Relaxed point defects in ScTaO4 (P-421m)

Each is one defect in a periodic cell, named by the atoms that it adds and removes. Nearby atoms may have rearranged, and its site needn't be the most stable one. Unless it was free, the lattice is the bulk crystal's, which may come from another functional.

N in place of one O atom (NO63Sc16Ta16, charge +1), loosely relaxed in r2SCAN:
96
Lattice="0 9.5032 -6.2932 9.5032 0 -6.2932 -9.5032 0 -6.2932" pbc="T T T"
O -0.924 8.044 -16.643
Sc 2.354 9.428 -16.512
Sc -0.091 7.185 -14.976
O -1.49 5.664 -14.882
O -3.286 8.639 -14.862
O 1.446 8.565 -14.828
Ta 2.263 4.973 -13.468
Ta -2.355 4.746 -13.415
Ta -7.113 9.47 -13.416
Ta 7.162 9.496 -13.426
O -3.772 6.174 -13.284
O 0.863 6.233 -13.307
O -5.684 8.077 -13.291
O -1 8.139 -13.282
O 3.806 8.098 -13.309
O -0.888 3.379 -13.245
N 1.805 3.57 -12.028
O -1.375 0.951 -11.913
O -3.318 3.786 -11.896
O -6.146 5.702 -11.91
O -1.432 5.751 -11.901
O 3.319 5.802 -11.938
O -8.096 8.515 -11.919
O 1.403 8.546 -11.891
O -3.351 8.594 -11.888
O 6.191 8.568 -11.896
Ta 0.069 2.309 -11.787
Ta -4.728 7.123 -11.765
Ta 4.77 7.174 -11.766
Ta -0.061 7.194 -11.726
O -3.817 1.454 -10.36
O -0.76 3.372 -10.396
O 0.885 6.19 -10.374
O 0.874 1.387 -10.299
O -5.648 3.244 -10.319
O -8.58 6.241 -10.308
O -3.782 6.233 -10.342
O 5.644 6.211 -10.333
O -5.672 7.977 -10.308
O -0.911 8.067 -10.274
O 3.868 8.073 -10.32
Sc -2.345 0.014 -10.234
O 3.89 3.306 -10.222
Sc -7.089 4.748 -10.247
Sc -2.349 4.736 -10.241
Sc 7.081 4.727 -10.226
Sc 2.458 4.802 -10.237
Sc -4.665 2.269 -8.77
Sc 0.025 2.4 -8.672
Sc -4.695 7.127 -8.668
Sc 4.779 7.143 -8.657
O -6.215 0.929 -8.551
O 3.268 0.895 -8.574
O -1.516 0.988 -8.558
Sc 4.745 2.361 -8.613
O -3.322 3.835 -8.566
O -8.062 3.937 -8.6
O 1.498 3.857 -8.583
O -6.076 5.571 -8.576
O -1.468 5.639 -8.567
Sc 0.024 7.092 -8.644
O 1.505 8.546 -8.572
O -3.259 8.606 -8.573
O 6.244 3.806 -8.539
O 3.298 5.696 -8.547
Ta 2.374 0.002 -7.129
Ta -2.403 0.051 -7.112
Ta -2.391 4.749 -7.128
Ta 2.378 4.764 -7.135
O -8.542 1.369 -7.045
O 0.951 1.426 -6.996
O 5.716 1.401 -6.969
O -3.883 1.474 -6.981
O -0.96 3.347 -6.991
O 3.798 3.332 -6.987
O 0.95 6.147 -6.989
O -3.763 6.193 -6.982
O -0.951 8.066 -7.008
O -6.412 3.234 -6.433
O -3.446 3.779 -5.657
O -1.445 0.992 -5.603
O 3.33 0.957 -5.605
O 1.432 3.802 -5.604
O -1.43 5.684 -5.591
O -6.15 0.857 -5.547
Ta 0.008 2.396 -5.477
Ta 4.742 2.383 -5.515
Ta -0.002 7.089 -5.468
Ta -4.786 2.319 -5.375
O -3.871 1.448 -3.988
O 0.906 1.48 -4.03
O -0.928 3.291 -4.046
Sc -2.357 0.03 -3.923
Sc 2.372 0.011 -3.931
Sc 0.016 2.421 -2.372
O -1.471 0.955 -2.266

N in place of one O atom (NO63Sc16Ta16, charge +3), loosely relaxed in r2SCAN:
96
Lattice="0 9.5032 -6.2932 9.5032 0 -6.2932 -9.5032 0 -6.2932" pbc="T T T"
O -0.968 8.03 -16.592
Sc -2.404 9.476 -16.532
Sc 2.355 9.48 -16.522
O -1.489 5.659 -14.866
Sc -0.013 7.136 -14.928
O -3.335 8.596 -14.859
O 1.365 8.713 -14.808
Ta -2.396 4.757 -13.435
Ta 2.362 4.76 -13.426
Ta 2.515 9.397 -13.424
Ta -7.135 9.502 -13.416
Ta -2.401 9.485 -13.433
O -0.964 3.346 -13.271
O -3.822 6.188 -13.295
O 0.972 6.197 -13.287
O -5.752 8.04 -13.274
O 3.811 8.021 -13.316
O -1.012 8.061 -13.279
O 1.367 8.624 -11.968
O -1.429 0.987 -11.871
O -3.434 3.795 -11.942
O 1.431 3.829 -11.877
O -6.112 5.66 -11.856
O -1.432 5.707 -11.899
O 3.353 5.713 -11.913
O -8.124 8.545 -11.916
O -3.327 8.595 -11.875
O 6.137 8.57 -11.894
Ta 0.009 2.392 -11.776
Ta -0.018 7.109 -11.77
Ta -4.685 7.197 -11.755
Ta 4.803 7.127 -11.738
O -0.902 8.079 -10.359
O -3.843 1.472 -10.305
O 0.926 1.498 -10.321
O -5.698 3.263 -10.345
O -0.858 3.329 -10.288
O 3.835 3.267 -10.336
Sc 2.48 4.832 -10.346
O -3.81 6.23 -10.346
O 0.894 6.209 -10.314
O 5.62 6.202 -10.29
O -8.563 6.301 -10.313
O -5.691 7.982 -10.328
O 3.786 7.993 -10.34
Sc -2.392 4.74 -10.235
Sc -7.105 4.798 -10.158
Sc 7.071 4.756 -10.22
Sc 2.326 9.494 -10.235
Sc -0.112 2.29 -8.716
Sc 4.79 2.297 -8.728
Sc -4.677 7.103 -8.682
Sc -0.075 7.192 -8.682
O 3.402 0.764 -8.604
O -6.229 0.891 -8.574
O -1.455 0.874 -8.592
Sc -4.801 2.402 -8.634
O -3.28 3.827 -8.564
O -8.05 3.87 -8.563
O -1.509 5.694 -8.591
Sc 4.679 7.121 -8.64
O -3.268 8.639 -8.591
O 1.426 8.615 -8.56
O 6.165 3.843 -8.55
O 3.142 5.549 -8.535
O -6.174 5.662 -8.527
N 2.113 2.986 -7.734
O 3.466 3.141 -7.17
Ta 7.13 0.037 -7.134
O 1.389 1.912 -7.103
O -0.86 3.384 -7.065
Ta -2.37 4.759 -7.135
O -8.532 1.448 -6.973
O -3.796 1.414 -7.011
O 5.695 1.441 -6.992
O -5.729 3.327 -6.99
O -3.768 6.179 -6.975
O 0.862 6.182 -7.043
O -1 8.109 -6.97
Ta 2.297 4.954 -6.921
O -1.317 1.009 -5.717
O -6.159 0.93 -5.605
O 3.367 0.901 -5.598
O -3.319 3.784 -5.632
O -1.413 5.696 -5.584
Ta -4.76 2.369 -5.495
O 1.341 3.947 -5.468
Ta 4.769 2.305 -5.408
Ta -0.054 2.507 -5.396
Ta -0.063 7.167 -5.424
O -3.789 1.485 -4.078
O 0.911 1.517 -4.073
O -0.958 3.294 -3.98
Sc -2.312 0.062 -3.937
O -1.446 0.938 -2.262
Sc 0.034 2.372 -2.331

N in place of one O atom (NO63Sc16Ta16, atomic moments summing to 0.7 μB), loosely relaxed in r2SCAN:
96
Lattice="0 9.5032 -6.2932 9.5032 0 -6.2932 -9.5032 0 -6.2932" pbc="T T T"
O -0.916 8.029 -16.607
Sc -2.384 9.496 -16.516
Sc 2.37 9.493 -16.517
Sc -0.003 7.116 -14.953
O -1.462 5.648 -14.853
O -3.284 8.598 -14.848
O 1.469 8.577 -14.85
Ta -2.383 4.748 -13.413
Ta 2.408 4.781 -13.444
Ta -7.132 9.498 -13.412
Ta 2.374 9.498 -13.415
O -0.973 3.325 -13.268
O 0.959 6.146 -13.266
O -3.783 6.177 -13.28
O -5.704 8.097 -13.28
O -0.956 8.082 -13.284
O 3.801 8.095 -13.284
O -1.457 0.919 -11.893
O -3.341 3.79 -11.894
N 1.412 3.791 -11.9
O -6.161 5.719 -11.901
O -1.42 5.707 -11.89
O 3.356 5.732 -11.91
O -8.09 8.539 -11.894
O 1.415 8.54 -11.896
O 6.168 8.545 -11.897
O -3.326 8.554 -11.894
Ta -4.745 7.135 -11.76
Ta -0.01 7.128 -11.758
Ta 4.762 7.139 -11.758
Ta -0.044 2.332 -11.743
O 0.893 1.444 -10.314
O -3.85 1.461 -10.314
O -5.662 3.282 -10.324
O -0.935 3.268 -10.314
O 3.834 3.286 -10.326
O -8.598 6.217 -10.325
O -3.831 6.226 -10.326
O 0.91 6.212 -10.325
O 5.665 6.222 -10.315
O -5.653 8.05 -10.326
O -0.906 8.038 -10.315
O 3.845 8.042 -10.316
Sc -2.388 4.746 -10.224
Sc 7.123 4.747 -10.224
Sc -7.117 4.763 -10.238
Sc 2.421 4.797 -10.214
Sc 2.368 9.499 -10.224
Sc -4.761 2.372 -8.66
Sc 4.738 2.378 -8.651
Sc -4.743 7.138 -8.661
Sc -0.002 7.118 -8.651
O -6.232 0.915 -8.56
O -1.463 0.914 -8.562
O 3.273 0.912 -8.566
Sc 0.008 2.385 -8.645
O -3.303 3.846 -8.556
O 6.206 3.844 -8.56
O -8.022 3.858 -8.589
O 1.475 3.852 -8.565
O -1.465 5.649 -8.566
O -6.195 5.687 -8.619
Sc 4.761 7.139 -8.65
O -3.281 8.599 -8.579
O 1.467 8.583 -8.56
O 3.303 5.679 -8.531
Ta -2.368 0.006 -7.122
Ta 7.124 -0.001 -7.133
Ta -2.381 4.752 -7.121
Ta 2.375 4.753 -7.119
O -8.556 1.404 -6.975
O -3.798 1.421 -6.99
O 0.958 1.417 -6.985
O 5.699 1.413 -6.995
O -5.733 3.335 -6.974
O -0.96 3.335 -6.985
O 3.788 3.33 -6.984
O -3.785 6.178 -6.992
O 0.953 6.166 -6.985
O -0.964 8.076 -6.995
O -6.173 0.957 -5.597
O -1.416 0.961 -5.602
O 3.329 0.954 -5.598
O -3.341 3.792 -5.602
O 1.416 3.793 -5.602
O -1.423 5.706 -5.597
Ta -4.748 2.365 -5.463
Ta 0.004 2.381 -5.462
Ta 4.747 2.369 -5.468
Ta -0.009 7.126 -5.468
O -3.842 1.47 -4.021
O 0.907 1.465 -4.022
O -0.912 3.284 -4.022
Sc -2.365 0.01 -3.934
Sc 0.017 2.394 -2.351
O -1.459 0.917 -2.264

N in place of one O atom (NO63Sc16Ta16, charge +2, atomic moments summing to 0.7 μB), loosely relaxed in r2SCAN:
96
Lattice="0 9.5032 -6.2932 9.5032 0 -6.2932 -9.5032 0 -6.2932" pbc="T T T"
O -0.93 8.029 -16.612
Sc -2.455 9.441 -16.494
Sc 2.379 9.452 -16.528
Sc -0.021 7.129 -14.953
O 1.479 8.561 -14.853
O -1.439 5.616 -14.85
O -3.285 8.564 -14.824
Ta 2.497 4.908 -13.573
Ta -2.35 4.722 -13.406
Ta -7.017 9.409 -13.433
Ta 2.405 9.476 -13.421
Ta 7.07 9.496 -13.447
O -3.769 6.122 -13.266
O 0.977 6.122 -13.25
O -5.66 8.044 -13.304
O 3.791 8.042 -13.306
O -0.944 8.114 -13.291
O -0.901 3.276 -13.241
Ta -0.025 2.048 -11.933
O -3.257 3.744 -11.853
O -6.163 5.719 -11.869
O -1.396 5.723 -11.911
O 3.277 5.667 -11.892
O 6.131 8.506 -11.916
O -8.09 8.551 -11.931
O -3.331 8.557 -11.9
O 1.424 8.557 -11.908
O -1.566 0.94 -11.829
Ta -4.712 7.106 -11.756
Ta 4.753 7.098 -11.771
Ta -0.004 7.17 -11.748
N 0.677 3.793 -11.081
O -0.52 3.569 -10.425
O 0.823 1.347 -10.35
O -3.889 1.43 -10.306
O -5.661 3.294 -10.322
O 3.774 3.305 -10.348
Sc -7.172 4.714 -10.301
O -8.597 6.225 -10.325
O -3.791 6.224 -10.315
O 5.661 6.177 -10.341
O 0.936 6.329 -10.288
O -5.628 8.031 -10.337
O 3.844 7.992 -10.323
O -0.938 8.063 -10.329
Sc 7.128 4.727 -10.233
Sc -2.354 4.814 -10.235
Sc 2.396 9.498 -10.234
Sc 2.399 4.868 -10.147
Sc -4.75 2.375 -8.664
Sc 4.7 2.409 -8.656
O -6.176 5.716 -8.683
Sc 4.809 7.079 -8.673
Sc -4.687 7.175 -8.674
O -6.184 0.885 -8.568
O 3.257 0.918 -8.58
O -1.511 0.952 -8.592
Sc 0.088 2.299 -8.627
O -3.218 3.801 -8.612
O 6.237 3.816 -8.553
O -1.477 5.693 -8.553
Sc -0.023 7.182 -8.644
O -3.285 8.616 -8.603
O 1.473 8.61 -8.557
O 1.502 3.82 -8.518
O -8.028 3.883 -8.535
O 3.303 5.687 -8.521
Ta -2.378 0.022 -7.125
O -8.482 1.428 -7.053
Ta -2.36 4.724 -7.132
Ta 2.37 4.771 -7.11
O -3.816 1.426 -6.989
O 0.957 1.4 -6.999
O 5.681 1.411 -7.008
O -0.931 3.317 -7.022
O -5.804 3.361 -6.966
O 3.813 3.361 -6.96
O -3.831 6.121 -7.015
O 0.951 6.181 -6.994
O -0.982 8.123 -6.964
O 3.344 0.945 -5.617
O -6.187 0.951 -5.608
O -1.425 0.974 -5.607
O -3.344 3.78 -5.622
O 1.411 3.792 -5.612
O -1.418 5.697 -5.618
Ta -4.776 2.381 -5.462
Ta 0.003 2.362 -5.491
Ta 4.755 2.377 -5.463
Ta -0.017 7.12 -5.468
O -0.9 3.283 -4.051
Sc -2.371 0.056 -3.955
O -3.869 1.495 -4.022
O 0.925 1.478 -4.04
Sc 0.006 2.412 -2.423
O -1.459 0.927 -2.237

N in place of one O atom (NO63Sc16Ta16, charge -1), loosely relaxed in r2SCAN:
96
Lattice="0 9.5032 -6.2932 9.5032 0 -6.2932 -9.5032 0 -6.2932" pbc="T T T"
O -0.904 8.047 -16.609
Sc 0.001 7.134 -14.954
O -1.467 5.666 -14.851
O -3.289 8.591 -14.852
O 1.48 8.588 -14.852
Ta -2.377 4.755 -13.409
Ta 2.381 4.756 -13.419
Ta -2.387 9.492 -13.399
O -0.965 3.334 -13.285
O -3.788 6.174 -13.272
O 0.958 6.171 -13.283
O -5.704 8.097 -13.269
O -0.948 8.09 -13.287
O 3.801 8.1 -13.278
O -1.421 0.959 -11.902
O -3.325 3.801 -11.882
O 1.414 3.788 -11.906
O -1.412 5.711 -11.893
O 3.346 5.725 -11.922
O 1.424 8.548 -11.89
O 6.173 8.546 -11.893
O -8.079 8.554 -11.885
O -3.324 8.553 -11.894
Ta 0.004 2.381 -11.754
O -6.149 5.731 -11.817
Ta -4.789 7.09 -11.751
Ta 0.002 7.136 -11.763
Ta 4.751 7.129 -11.756
O 0.887 1.436 -10.336
O -3.836 1.472 -10.316
O -5.662 3.277 -10.313
O -0.938 3.269 -10.336
O 3.869 3.308 -10.336
O -8.604 6.215 -10.314
O -3.813 6.243 -10.303
O 0.924 6.241 -10.338
O 5.662 6.22 -10.318
O -0.906 8.031 -10.311
O 3.846 8.046 -10.32
O -5.639 8.068 -10.306
Sc -2.372 0.005 -10.216
Sc 2.382 0.003 -10.219
Sc -7.131 4.75 -10.243
Sc -2.372 4.762 -10.22
Sc 2.375 4.752 -10.199
Sc 7.128 4.756 -10.221
Sc -2.391 9.487 -10.228
Sc -4.746 2.377 -8.656
Sc -0.001 2.377 -8.659
Sc -4.748 7.136 -8.652
Sc 0.027 7.104 -8.652
O -6.216 0.913 -8.556
O -1.48 0.899 -8.556
O 3.273 0.931 -8.556
Sc 4.728 2.403 -8.65
O -8.039 3.839 -8.558
N 1.457 3.826 -8.592
O -3.291 3.856 -8.56
O 6.215 3.85 -8.558
O -6.216 5.667 -8.565
O -1.447 5.651 -8.554
O 3.299 5.687 -8.556
Sc 4.744 7.126 -8.647
O -3.285 8.595 -8.552
O 1.478 8.588 -8.557
Ta 2.308 4.683 -7.208
Ta -7.126 0.001 -7.114
Ta 2.375 0.007 -7.117
Ta 7.131 0.007 -7.115
Ta -2.373 4.752 -7.116
O -8.549 1.411 -6.993
O -3.792 1.427 -6.991
O 0.942 1.392 -6.968
O 5.708 1.423 -6.992
O -5.707 3.336 -6.989
O -0.983 3.322 -6.968
O 3.823 3.344 -6.96
O -3.783 6.178 -6.986
O 0.961 6.194 -6.958
O -0.952 8.086 -6.991
O -6.173 0.97 -5.599
O -1.424 0.955 -5.589
O 3.334 0.96 -5.595
O -3.331 3.799 -5.597
O 1.407 3.781 -5.575
O -1.422 5.715 -5.594
Ta -4.742 2.376 -5.465
Ta -0.002 2.376 -5.464
Ta 4.752 2.385 -5.472
Ta 0.007 7.128 -5.47
O -3.849 1.466 -4.017
O 0.901 1.457 -4.017
O -0.919 3.282 -4.018
Sc 2.379 0.005 -3.926
Sc -0.003 2.375 -2.36
O -1.469 0.909 -2.269
